Relaxed structures: Fm-3m Pd(100) on P4/nmm BaZrN2(001)

9 cells of Pd(100) on 4 of BaZrN2(001), with [01-1] along [100]; the film is strained by +0.7% and +0.7% in the plane and −1.0% along its normal. The learned potential PET-MAD placed the film on the substrate, for up to three pairs of terminations. DFT then relaxed up to 6 Å on each side of the interface, with the rest of the substrate held and the rest of the film rigid, and the same atoms of each slab alone.

The interface (Ba24N48Pd54Zr24), relaxed in r2SCAN+rVV10:
150
Lattice="8.3253 0 0 0 8.3253 0 0 0 48" pbc="T T F"
Ba 0.007 2.078 6.699
Ba 4.17 2.078 6.699
Ba 0.007 6.241 6.699
Ba 4.17 6.241 6.699
N 2.077 4.157 7.047
N 6.24 4.157 7.047
N 2.077 8.32 7.047
N 6.24 8.32 7.047
Zr 2.082 4.161 9.023
Zr 6.245 4.161 9.023
Zr 2.082 8.323 9.023
Zr 6.245 8.323 9.023
N 2.081 2.079 9.76
N 6.244 2.079 9.76
N 0.002 4.159 9.757
N 4.165 4.159 9.757
N 2.081 6.242 9.76
N 6.244 6.242 9.76
N 0.002 8.322 9.757
N 4.165 8.322 9.757
Zr 0 2.081 10.481
Zr 4.163 2.081 10.481
Zr 0 6.244 10.481
Zr 4.163 6.244 10.481
N 0 2.081 12.47
N 4.163 2.081 12.47
N 0 6.244 12.47
N 4.163 6.244 12.47
Ba 2.081 0 12.653
Ba 6.244 0 12.653
Ba 2.081 4.163 12.653
Ba 6.244 4.163 12.653
Ba 0 2.081 15.198
Ba 4.163 2.081 15.198
Ba 0 6.244 15.198
Ba 4.163 6.244 15.198
N 2.081 0 15.381
N 6.244 0 15.381
N 2.081 4.163 15.381
N 6.244 4.163 15.381
Zr 2.081 0 17.372
Zr 6.244 0 17.372
Zr 2.081 4.163 17.372
Zr 6.244 4.163 17.372
N 0 0 18.106
N 4.163 0 18.106
N 2.081 2.081 18.106
N 6.244 2.081 18.106
N 0 4.163 18.106
N 4.163 4.163 18.106
N 2.081 6.244 18.106
N 6.244 6.244 18.106
Zr 0 2.081 18.84
Zr 4.163 2.081 18.84
Zr 0 6.244 18.84
Zr 4.163 6.244 18.84
N 0 2.081 20.832
N 4.163 2.081 20.832
N 0 6.244 20.832
N 4.163 6.244 20.832
Ba 2.081 0 21.015
Ba 6.244 0 21.015
Ba 2.081 4.163 21.015
Ba 6.244 4.163 21.015
Ba 0 2.081 23.559
Ba 4.163 2.081 23.559
Ba 0 6.244 23.559
Ba 4.163 6.244 23.559
N 2.081 0 23.742
N 6.244 0 23.742
N 2.081 4.163 23.742
N 6.244 4.163 23.742
Zr 2.082 0 25.72
Zr 6.244 0 25.73
Zr 2.082 4.162 25.73
Zr 6.244 4.162 25.738
N 2.082 2.079 26.453
N 6.245 2.08 26.469
N 0.002 4.162 26.469
N 4.161 4.162 26.469
N 2.082 6.246 26.453
N 6.245 6.245 26.469
N 0.002 8.324 26.453
N 4.161 8.324 26.453
Zr 0.004 2.077 27.211
Zr 4.16 2.077 27.211
Zr 0.004 6.246 27.211
Zr 4.16 6.246 27.211
N 0.056 2.025 29.188
N 4.108 2.025 29.188
N 0.056 6.298 29.188
N 4.108 6.298 29.188
Ba 2.082 8.324 29.214
Ba 2.082 4.161 29.338
Ba 6.245 8.324 29.338
Ba 6.244 4.162 29.416
Pd 0.441 1.639 31.217
Pd 3.723 1.639 31.217
Pd 0.441 6.682 31.217
Pd 3.723 6.682 31.217
Pd 6.245 1.397 31.951
Pd 0.682 4.16 31.951
Pd 3.483 4.16 31.951
Pd 6.245 6.921 31.951
Pd 6.245 4.159 32.108
Pd 2.083 8.323 32.927
Pd 2.083 2.572 33.585
Pd 2.083 5.748 33.585
Pd 4.657 8.322 33.585
Pd 7.833 8.322 33.585
Pd 4.79 2.704 33.781
Pd 7.701 2.704 33.781
Pd 4.79 5.614 33.781
Pd 7.7 5.614 33.781
Pd 0.734 1.345 35.588
Pd 3.431 1.345 35.588
Pd 6.245 1.339 35.571
Pd 0.741 4.16 35.571
Pd 3.425 4.16 35.571
Pd 6.245 4.159 35.606
Pd 0.734 6.974 35.588
Pd 3.431 6.974 35.588
Pd 6.245 6.98 35.571
Pd 2.083 2.772 37.495
Pd 4.858 2.772 37.495
Pd 7.633 2.772 37.495
Pd 2.083 5.547 37.495
Pd 4.858 5.547 37.495
Pd 7.633 5.547 37.495
Pd 2.083 8.322 37.495
Pd 4.858 8.322 37.495
Pd 7.633 8.322 37.495
Pd 0.695 1.384 39.404
Pd 3.47 1.384 39.404
Pd 6.245 1.384 39.404
Pd 0.695 4.159 39.404
Pd 3.47 4.159 39.404
Pd 6.245 4.159 39.404
Pd 0.695 6.934 39.404
Pd 3.47 6.934 39.404
Pd 6.245 6.934 39.404
Pd 2.083 2.772 41.301
Pd 4.859 2.772 41.301
Pd 7.634 2.772 41.301
Pd 2.083 5.547 41.301
Pd 4.859 5.547 41.301
Pd 7.634 5.547 41.301
Pd 2.083 8.322 41.301
Pd 4.859 8.322 41.301
Pd 7.634 8.322 41.301

The strained slab of Fm-3m Pd(100) alone (Pd54), relaxed in r2SCAN+rVV10:
54
Lattice="8.3253 0 0 0 8.3253 0 0 0 23.04" pbc="T T F"
Pd 0.698 1.379 6.749
Pd 3.474 1.379 6.749
Pd 6.246 1.377 6.749
Pd 0.695 4.154 6.749
Pd 3.47 4.155 6.748
Pd 6.246 4.154 6.749
Pd 0.695 6.929 6.749
Pd 3.471 6.93 6.749
Pd 6.246 6.928 6.749
Pd 2.084 2.767 8.658
Pd 4.858 2.766 8.658
Pd 7.633 2.765 8.658
Pd 2.082 5.541 8.658
Pd 4.857 5.541 8.658
Pd 7.632 5.541 8.658
Pd 2.083 8.317 8.658
Pd 4.859 8.316 8.659
Pd 7.634 8.316 8.658
Pd 0.696 1.378 10.565
Pd 3.471 1.378 10.566
Pd 6.245 1.378 10.565
Pd 0.694 4.153 10.565
Pd 3.469 4.153 10.565
Pd 6.245 4.153 10.565
Pd 0.695 6.928 10.565
Pd 3.47 6.928 10.565
Pd 6.245 6.928 10.566
Pd 2.082 2.765 12.475
Pd 4.857 2.765 12.475
Pd 7.632 2.765 12.475
Pd 2.082 5.54 12.475
Pd 4.857 5.54 12.475
Pd 7.632 5.54 12.475
Pd 2.082 8.315 12.475
Pd 4.857 8.315 12.475
Pd 7.632 8.315 12.475
Pd 0.694 1.377 14.384
Pd 3.469 1.377 14.384
Pd 6.244 1.377 14.384
Pd 0.694 4.152 14.384
Pd 3.469 4.152 14.384
Pd 6.244 4.152 14.384
Pd 0.694 6.927 14.384
Pd 3.469 6.927 14.384
Pd 6.244 6.927 14.384
Pd 2.083 2.765 16.281
Pd 4.858 2.765 16.281
Pd 7.633 2.765 16.281
Pd 2.083 5.54 16.281
Pd 4.858 5.54 16.281
Pd 7.633 5.54 16.281
Pd 2.083 8.315 16.281
Pd 4.858 8.315 16.281
Pd 7.633 8.315 16.281
